Relaxed point defects in SrCu2O2 (I41/amd)

Each is one defect in a periodic cell, named by the atoms that it adds and removes. Nearby atoms may have rearranged, and its site needn't be the most stable one. Unless it was free, the lattice is the bulk crystal's, which may come from another functional.

Cu in place of one O atom (Cu21O19Sr10, charge +1), loosely relaxed in r2SCAN:
50
Lattice="0 0 9.7951 -8.1891 -2.7297 4.8975 2.7297 -8.1891 4.8975" pbc="T T T"
Sr 0.011 -1.376 1.226
O -0.002 -1.388 3.622
Sr -2.678 -1.359 3.698
Cu -0.024 -5.387 4.938
Cu -5.45 -2.76 4.896
Cu -0.003 -2.575 5.011
O -2.784 -6.872 6.134
O -5.466 -4.118 6.141
Sr -2.739 -4.091 6.148
O 0 -4.01 6.168
O -2.689 -1.333 6.158
Cu 1.2 -6.79 7.188
Cu -4.196 -6.898 7.301
Cu -1.461 -6.824 7.402
Cu -4.049 -1.369 7.383
Cu -1.365 -1.309 7.428
O -2.699 -9.566 8.58
O -5.499 -6.829 8.609
O -0.044 -6.81 8.556
Sr -5.501 -4.107 8.597
O -2.743 -4.101 8.574
Sr 0.016 -4.145 8.615
O 0.019 -1.378 8.622
Cu -2.772 -8.216 9.823
Cu -2.797 -5.47 9.791
Cu -2.692 -2.713 9.769
O -5.482 -9.492 11.018
O -2.845 -6.83 11.037
Sr -0.21 -6.818 11.034
O -0.03 -4.178 11.038
O -2.664 -1.351 11.012
Sr -5.496 -6.779 11.111
O -5.456 -4.069 11.068
Cu -3.968 -9.523 12.078
Cu 1.388 -4.182 12.196
Cu -4.086 -4.086 12.29
Cu -1.365 -4.104 12.291
Cu -6.796 -4.024 12.319
O -2.724 -9.554 13.447
Sr -2.807 -6.836 13.507
O -0.051 -6.76 13.501
O -2.728 -4.073 13.516
O -5.494 -6.993 13.637
Cu -5.462 -10.419 13.723
Cu 0.022 -8.144 14.705
Cu -5.482 -5.597 14.833
Cu -5.483 -8.387 15.007
Cu -5.469 -10.693 15.921
Sr -2.545 -9.547 15.916
Sr -5.479 -9.441 18.47

Cu in place of one O atom (Cu21O19Sr10, charge +3), relaxed in r2SCAN:
50
Lattice="0 0 9.7951 -8.1891 -2.7297 4.8975 2.7297 -8.1891 4.8975" pbc="T T T"
Sr -0.004 -1.39 1.287
Cu 1.333 -4.186 2.542
Sr -2.732 -1.367 3.715
O 0.013 -1.382 3.764
Cu -0.025 -2.997 4.687
Cu -0.027 -5.571 4.956
Cu -5.462 -2.645 4.965
Cu -0.014 -0.717 5.516
O -0.032 -4.162 6.126
O -5.471 -4.058 6.13
O -2.778 -6.883 6.191
Sr -2.747 -4.107 6.154
O -2.705 -1.331 6.196
Cu 1.31 -6.842 7.241
Cu -4.122 -6.91 7.423
Cu -1.371 -6.834 7.371
Cu -4.101 -1.375 7.396
Cu -1.366 -1.3 7.439
O -2.76 -9.532 8.562
O -5.484 -6.842 8.647
O 0.038 -6.836 8.559
Sr -5.47 -4.076 8.593
O -2.74 -4.116 8.595
Sr -0.019 -4.147 8.596
O 0.013 -1.374 8.644
Cu -2.785 -8.184 9.806
Cu -2.778 -5.467 9.828
Cu -2.712 -2.756 9.818
O -5.479 -9.58 10.957
Sr -0.187 -6.841 11.014
O -2.69 -1.391 11.046
Sr -5.493 -6.826 11.09
O -2.808 -6.833 11.054
O 0.007 -4.176 11.079
O -5.492 -4.046 11.067
Cu -4.038 -9.57 12.093
Cu -4.122 -4.101 12.295
Cu -1.358 -4.114 12.313
Cu -6.82 -4.028 12.318
O -2.806 -9.563 13.459
Sr -2.772 -6.854 13.516
O 0.021 -6.877 13.454
O -2.747 -4.089 13.506
O -5.49 -6.837 13.562
Cu -5.415 -9.563 14.113
Cu -5.476 -5.218 14.485
Cu 0.03 -8.246 14.676
Cu -5.496 -7.491 15.318
Sr -2.557 -9.557 15.919
Sr -5.47 -9.573 18.38

Cu in place of one O atom (Cu21O19Sr10, charge -3), relaxed in r2SCAN:
50
Lattice="0 0 9.7951 -8.1891 -2.7297 4.8975 2.7297 -8.1891 4.8975" pbc="T T T"
Sr 0.022 -1.016 1.266
O 0.067 -2.006 3.428
Sr -2.688 -1.486 3.7
Cu 0.072 -0.524 4.633
Cu 0.032 -3.081 4.895
Cu -0.052 -5.625 5.026
Cu -5.401 -2.568 5.019
O -2.695 -6.625 6.096
O -2.749 -1.593 6.109
Sr -2.723 -4.102 6.237
O -0.027 -4.277 6.283
O -5.422 -3.911 6.28
Cu -4.38 -7.212 6.804
Cu -1.071 -0.96 6.774
Cu -1.45 -6.838 7.393
Cu -4.021 -1.364 7.372
Cu 1.597 -6.855 8.405
O -2.67 -9.556 8.529
O -5.497 -6.91 8.578
Sr -5.46 -4.483 8.605
O -2.722 -4.093 8.632
Sr 0.01 -3.691 8.601
O 0.041 -1.265 8.586
O -0.227 -7.203 8.651
Cu -2.75 -8.135 9.686
Cu -2.77 -5.425 9.896
Cu -2.678 -2.773 9.911
O -0.182 -4.293 10.937
O -5.278 -3.907 10.945
O -5.445 -9.541 10.984
O -2.854 -6.873 11.029
Sr -0.248 -6.828 11.006
O -2.6 -1.32 11.04
Sr -5.478 -7.141 11.057
Cu -7.004 -3.655 11.72
Cu -4.05 -4.076 12.273
Cu -1.41 -4.112 12.265
O -5.514 -6.208 13.241
Cu -4.353 -9.522 13.264
O -0.072 -6.834 13.441
O -2.527 -9.192 13.516
Sr -2.776 -6.719 13.484
O -2.726 -4.094 13.575
Cu -5.527 -7.672 14.467
Cu 0.025 -8.249 14.598
Cu -5.486 -5.115 14.696
Cu -5.452 -9.566 15.634
Sr -2.473 -9.532 15.88
Cu -6.655 -7.216 16.65
Sr -5.452 -9.552 18.458

Cu in place of one O atom (Cu21O19Sr10, charge +2, atomic moments summing to 0.8 μB), relaxed in r2SCAN:
50
Lattice="0 0 9.7951 -8.1891 -2.7297 4.8975 2.7297 -8.1891 4.8975" pbc="T T T"
Sr 0.004 -1.389 1.294
Cu 1.327 -4.174 2.541
Sr -2.712 -1.37 3.712
O 0.004 -1.416 3.758
Cu -0.013 -2.987 4.733
Cu -0.018 -5.576 4.945
Cu -5.471 -2.636 4.956
Cu -0.016 -0.653 5.518
O -0.018 -4.186 6.144
O -2.785 -6.865 6.176
Sr -2.741 -4.105 6.158
O -5.479 -4.028 6.15
O -2.699 -1.351 6.181
Cu 1.312 -6.844 7.232
Cu -4.121 -6.889 7.429
Cu -1.387 -6.842 7.368
Cu -4.09 -1.378 7.383
Cu -1.368 -1.317 7.441
O -2.766 -9.525 8.55
O 0.029 -6.842 8.543
O -5.488 -6.818 8.649
Sr -5.491 -4.077 8.604
O -2.74 -4.116 8.591
Sr -0.001 -4.148 8.604
O 0.01 -1.387 8.651
Cu -2.785 -8.172 9.79
Cu -2.777 -5.47 9.821
Cu -2.707 -2.754 9.813
O -5.473 -9.578 10.948
Sr -0.162 -6.847 11.004
O -2.689 -1.39 11.045
Sr -5.491 -6.827 11.085
O -2.804 -6.833 11.054
O -0.003 -4.18 11.074
O -5.483 -4.054 11.068
Cu -4.046 -9.568 12.106
Cu -4.12 -4.1 12.304
Cu -1.359 -4.121 12.318
Cu -6.816 -4.041 12.325
O -2.786 -9.555 13.446
O 0.02 -6.882 13.443
Sr -2.784 -6.854 13.51
O -2.745 -4.096 13.517
O -5.489 -6.797 13.555
Cu -5.441 -9.563 14.146
Cu -5.478 -5.224 14.535
Cu 0.03 -8.246 14.672
Cu -5.491 -7.562 15.314
Sr -2.588 -9.554 15.907
Sr -5.471 -9.569 18.352

Cu in place of one O atom (Cu21O19Sr10, charge -2, atomic moments summing to 0.8 μB), loosely relaxed in r2SCAN:
50
Lattice="0 0 9.7951 -8.1891 -2.7297 4.8975 2.7297 -8.1891 4.8975" pbc="T T T"
Sr 0.028 -1.02 1.275
O 0.087 -1.949 3.456
Sr -2.697 -1.477 3.662
Cu 0.065 -0.514 4.703
Cu 0.04 -3.064 4.893
Cu -0.051 -5.624 4.999
Cu -5.394 -2.562 4.994
O -2.764 -6.694 6.044
O -2.732 -1.565 6.072
Sr -2.721 -4.1 6.176
O -0.01 -4.288 6.256
O -5.432 -3.896 6.259
Cu -1.082 -1.027 6.867
Cu -4.338 -7.084 6.991
Cu -1.488 -6.848 7.34
Cu -4.018 -1.373 7.338
Cu 1.575 -6.828 8.429
O -2.67 -9.552 8.508
O -5.507 -6.927 8.533
O -0.251 -7.164 8.605
Sr -5.443 -4.384 8.599
O -2.712 -4.078 8.593
Sr -0.002 -3.737 8.584
O 0.04 -1.276 8.574
Cu -2.742 -8.126 9.657
Cu -2.757 -5.431 9.833
Cu -2.674 -2.759 9.875
O -0.089 -4.348 10.92
O -5.322 -3.902 10.943
O -2.863 -6.856 10.988
Sr -0.235 -6.883 10.988
O -2.598 -1.321 11.013
O -5.363 -9.531 11.054
Sr -5.483 -7.124 11.07
Cu -6.95 -3.756 11.888
Cu 1.435 -4.375 11.987
Cu -4.043 -4.069 12.229
Cu -1.38 -4.126 12.195
Cu -4.391 -9.499 13.242
O -5.508 -6.255 13.282
O -0.09 -6.834 13.425
Sr -2.771 -6.742 13.432
O -2.542 -9.257 13.483
O -2.696 -4.097 13.504
Cu 0.013 -8.25 14.575
Cu -5.52 -7.68 14.555
Cu -5.488 -5.114 14.691
Cu -5.474 -9.585 15.702
Sr -2.509 -9.527 15.863
Sr -5.442 -9.585 18.517

Cu in place of one O atom (Cu21O19Sr10, charge -4, atomic moments summing to 0.6 μB), loosely relaxed in r2SCAN:
50
Lattice="0 0 9.7951 -8.1891 -2.7297 4.8975 2.7297 -8.1891 4.8975" pbc="T T T"
Sr 0.05 -1.022 1.316
O -0.02 -1.991 3.479
Sr -2.724 -1.527 3.712
Cu -0.062 -5.585 5.035
Cu 0.014 -3.033 4.974
Cu -5.407 -2.586 5.025
O -2.592 -6.541 6.079
O -2.778 -1.682 6.13
Sr -2.731 -4.107 6.24
O -0.023 -4.273 6.331
O -5.404 -3.924 6.322
Cu -1.196 -0.751 6.521
Cu -1.484 -6.885 7.46
O -2.636 -9.597 8.494
Cu 1.444 -6.848 8.532
Sr -5.502 -4.593 8.605
Sr 0.033 -3.608 8.618
O -5.764 -6.948 8.728
O -2.713 -4.08 8.653
O 0.287 -1.235 8.713
O -0.356 -7.334 8.779
Cu -8.018 -3.171 9.479
Cu -2.72 -8.163 9.669
Cu -2.805 -5.438 9.876
Cu -2.637 -2.771 9.94
O -5.365 -4.038 10.942
O -5.025 -9.565 10.966
O -2.891 -6.877 11.007
O -0.115 -4.103 10.986
O -2.556 -1.3 11.046
Sr -5.502 -7.189 11.101
Sr -0.304 -6.605 11.057
Cu -7.127 -3.73 11.761
Cu -1.319 -9.521 12.266
Cu -4.095 -4.151 12.255
Cu -1.399 -4.03 12.276
Cu -4.467 -9.52 13.004
O -5.357 -6.16 13.235
O -2.595 -9.168 13.475
O -0.107 -6.809 13.471
Sr -2.795 -6.735 13.478
O -2.746 -4.113 13.546
Cu -5.625 -7.7 14.358
Cu 0.031 -8.212 14.628
Cu -5.441 -5.141 14.747
Cu -5.47 -9.516 15.644
Sr -2.474 -9.73 15.799
Cu -4.241 -7.371 16.3
Cu -6.503 -7.188 16.649
Sr -5.375 -9.544 18.442

Cu in place of one Sr atom (Cu21O20Sr9, charge -1), relaxed in r2SCAN:
50
Lattice="0 0 9.7951 -8.1891 -2.7297 4.8975 2.7297 -8.1891 4.8975" pbc="T T T"
Sr -0.045 -1.492 1.224
Sr -2.786 -1.339 3.647
O -0.134 -1.309 3.687
Cu -0.128 -5.663 4.948
Cu -5.487 -2.646 4.992
Cu -0.141 -2.604 4.99
O -2.72 -6.738 6.063
Sr -2.802 -4.073 6.107
O -0.078 -4.139 6.065
O -2.718 -1.397 6.107
O -5.463 -4.017 6.227
Cu -1.306 -6.762 7.247
Cu 1.4 -6.888 7.261
Cu -1.346 -1.434 7.342
Cu -3.982 -6.786 7.423
O 0.044 -6.772 8.503
O -2.909 -4.119 8.517
Sr 0.237 -4.132 8.5
O -2.78 -9.518 8.592
O -5.41 -6.823 8.616
O 0.039 -1.517 8.552
Sr -5.497 -4.118 8.674
Cu -2.705 -8.13 9.8
Cu -2.71 -5.46 9.754
Cu -2.769 -2.78 9.764
Cu -6.516 -6.858 10.116
O -5.424 -9.951 11
O -2.399 -6.774 10.983
Sr 0.058 -6.838 10.996
O 0.032 -4.162 11.013
O -5.463 -3.696 11.023
O -2.718 -1.417 11.007
Cu -4.074 -9.617 12.181
Cu -1.366 -9.517 12.242
Cu -6.824 -4.061 12.18
Cu -1.352 -4.147 12.236
Cu -4.099 -3.991 12.199
Sr -2.986 -6.805 13.299
O 0.042 -6.914 13.413
O -2.739 -4.106 13.443
O -2.758 -9.428 13.453
O -5.472 -6.8 13.664
Cu 0.003 -8.296 14.609
Cu -5.468 -10.879 14.725
Cu -5.445 -8.126 14.918
Cu -5.475 -5.443 14.882
Sr -2.724 -9.415 15.906
O -5.405 -9.579 16.024
Cu -6.73 -6.851 17.081
Sr -5.434 -9.537 18.461

Cu in place of one Sr atom (Cu21O20Sr9, charge -2, atomic moments summing to 0.7 μB), relaxed in r2SCAN:
50
Lattice="0 0 9.7951 -8.1891 -2.7297 4.8975 2.7297 -8.1891 4.8975" pbc="T T T"
Sr -0.068 -1.54 1.187
O -0.052 -1.477 3.727
Sr -2.722 -1.347 3.662
Cu 0.013 -5.505 5.008
Cu -0.053 -2.824 5.032
Cu -5.512 -2.614 4.988
Cu 0.014 -0.136 4.998
O -2.695 -6.731 6.028
Sr -2.937 -4.031 6.119
O -2.733 -1.349 6.146
O -0.577 -4.192 6.173
O -5.596 -3.969 6.239
Cu 1.409 -6.878 7.185
Cu -1.296 -6.754 7.243
Cu -4.066 -6.782 7.254
Cu -1.354 -1.45 7.392
Sr 0.317 -4.173 8.399
O -5.452 -6.84 8.475
O 0.081 -6.814 8.483
O 0.09 -1.615 8.524
O -2.707 -9.485 8.594
O -3.058 -4.124 8.551
Sr -5.584 -4.229 8.678
Cu -2.821 -2.718 9.71
Cu -2.656 -8.103 9.819
Cu -2.742 -5.419 9.816
Cu -6.076 -6.83 10.386
O -0.043 -4.194 10.939
O -5.393 -10.044 10.968
Sr 0.109 -6.851 11.015
O -2.334 -6.751 11.007
O -5.473 -3.597 10.966
O -2.73 -1.359 10.973
Cu -4.073 -9.591 12.148
Cu -6.835 -4.148 12.072
Cu 1.371 -4.147 12.123
Cu -4.132 -3.968 12.14
Cu -1.435 -4.151 12.152
Cu -1.366 -9.444 12.3
Sr -3.038 -6.734 13.306
O -2.8 -9.29 13.444
O -2.791 -4.076 13.402
O 0.264 -6.765 13.462
O -5.438 -6.825 13.789
Cu 0.069 -8.19 14.606
Cu -5.423 -8.195 14.981
Cu -5.512 -5.464 14.99
Sr -2.678 -9.369 15.885
O -5.399 -9.689 16.027
Sr -5.372 -9.444 18.454

One interstitial Cu atom (Cu49O48Sr24, charge +2, atomic moments summing to 1 μB), relaxed in r2SCAN:
121
Lattice="-5.4594 5.4594 -9.7951 -8.1891 -8.1891 -4.8975 -8.1891 8.1891 4.8975" pbc="T T T"
O -13.655 -1.383 -13.467
Cu -12.285 -1.376 -12.246
O -10.914 -1.349 -11.023
Sr -16.393 1.362 -11.009
O -13.658 1.353 -11.001
Sr -11.016 1.357 -11.007
Cu -8.163 3.254 -10.339
Cu -13.643 -0.004 -9.759
Cu -13.646 2.708 -9.757
Cu -13.651 5.455 -9.738
Cu -8.184 5.621 -9.66
Cu -8.671 1.365 -8.96
O -10.91 -4.085 -8.572
O -13.621 -1.382 -8.556
Sr -10.902 -1.397 -8.569
O -8.179 -1.401 -8.609
O -16.384 1.347 -8.567
O -19.113 4.103 -8.562
Sr -16.391 4.052 -8.562
Sr -10.899 4.116 -8.56
O -8.179 4.125 -8.601
Sr -5.467 4.09 -8.555
O -16.383 6.78 -8.577
O -10.924 6.81 -8.56
O -10.764 1.364 -8.489
O -13.639 4.074 -8.534
Cu -9.535 -4.089 -7.352
Cu -12.247 1.362 -7.351
Cu -17.75 6.824 -7.359
Cu -15.006 6.812 -7.367
Cu -12.283 -4.091 -7.345
Cu -15.011 1.347 -7.346
Cu -6.855 1.356 -7.259
Cu -12.297 6.818 -7.338
Cu -9.549 6.828 -7.348
Cu -6.834 6.821 -7.35
Cu -9.723 1.366 -6.891
O -8.174 -4.096 -6.115
Sr -13.655 -1.374 -6.114
Sr -8.168 -1.384 -6.114
O -10.882 -1.328 -6.139
O -13.63 1.361 -6.135
O -16.378 4.029 -6.108
Sr -19.133 4.051 -6.121
Sr -13.635 4.058 -6.105
O -10.892 4.071 -6.124
Sr -8.171 4.112 -6.103
O -5.473 4.069 -6.111
O -13.671 6.831 -6.114
O -8.189 6.836 -6.111
Sr -13.634 9.545 -6.071
O -10.94 9.546 -6.107
O -8.132 1.363 -5.957
O -16.388 9.553 -6.012
Cu -16.356 7.665 -5.444
Cu -10.932 -5.385 -4.899
Cu -10.908 -2.683 -4.902
Cu -5.464 -2.733 -4.862
Cu -10.903 0.026 -4.9
Cu -5.466 -0.013 -4.878
Cu -16.38 2.659 -4.892
Cu -10.899 2.712 -4.887
Cu -5.47 2.716 -4.861
Cu -10.921 5.443 -4.902
Cu -5.452 5.446 -4.892
Cu -10.939 8.181 -4.878
Cu -10.931 10.923 -4.89
Cu -16.377 5.298 -4.78
Sr -8.213 -4.084 -3.666
O -10.928 -4.037 -3.658
O -13.646 -1.361 -3.666
O -8.197 -1.372 -3.671
Sr -13.642 1.344 -3.667
Sr -2.748 1.377 -3.665
O -13.624 4.087 -3.667
O -8.207 4.103 -3.661
Sr -13.644 6.804 -3.655
O -10.942 6.804 -3.667
Sr -8.201 6.814 -3.66
O -5.449 -4.101 -3.634
O -16.394 1.318 -3.642
O -5.452 1.342 -3.638
O -10.943 1.363 -3.641
Sr -8.198 1.367 -3.575
O -13.728 9.543 -3.626
Cu -6.823 -1.376 -2.456
Cu -4.112 -1.377 -2.454
Cu -15.002 4.097 -2.456
Cu -6.823 4.106 -2.453
Cu -12.282 -1.371 -2.436
Cu -9.561 -1.366 -2.444
Cu -12.276 4.082 -2.414
Cu -9.556 4.091 -2.412
Cu -12.327 9.537 -2.43
Cu -9.565 9.541 -2.446
O -10.917 -1.375 -1.206
O -5.463 -1.398 -1.218
Sr -16.362 1.392 -1.212
O -13.664 1.378 -1.22
Sr -10.932 1.36 -1.209
O -8.187 1.371 -1.151
Sr -5.479 1.406 -1.202
O -2.742 1.422 -1.205
O -10.917 4.085 -1.176
O -5.461 4.098 -1.216
O -13.665 6.811 -1.211
Sr -10.926 6.813 -1.223
O -8.187 6.797 -1.215
O -10.938 9.55 -1.223
Cu -13.659 0.001 -0.004
Cu -13.65 2.74 0.014
Cu -8.21 5.45 0.036
Cu -8.19 8.16 0.013
Cu -8.215 2.717 0.095
Sr -5.473 4.121 1.239
O -10.93 6.85 1.223
Sr -10.937 4.095 1.255
O -8.242 4.108 1.293
Cu -9.55 6.826 2.433
Cu -6.831 6.821 2.452
O -8.207 6.808 3.677
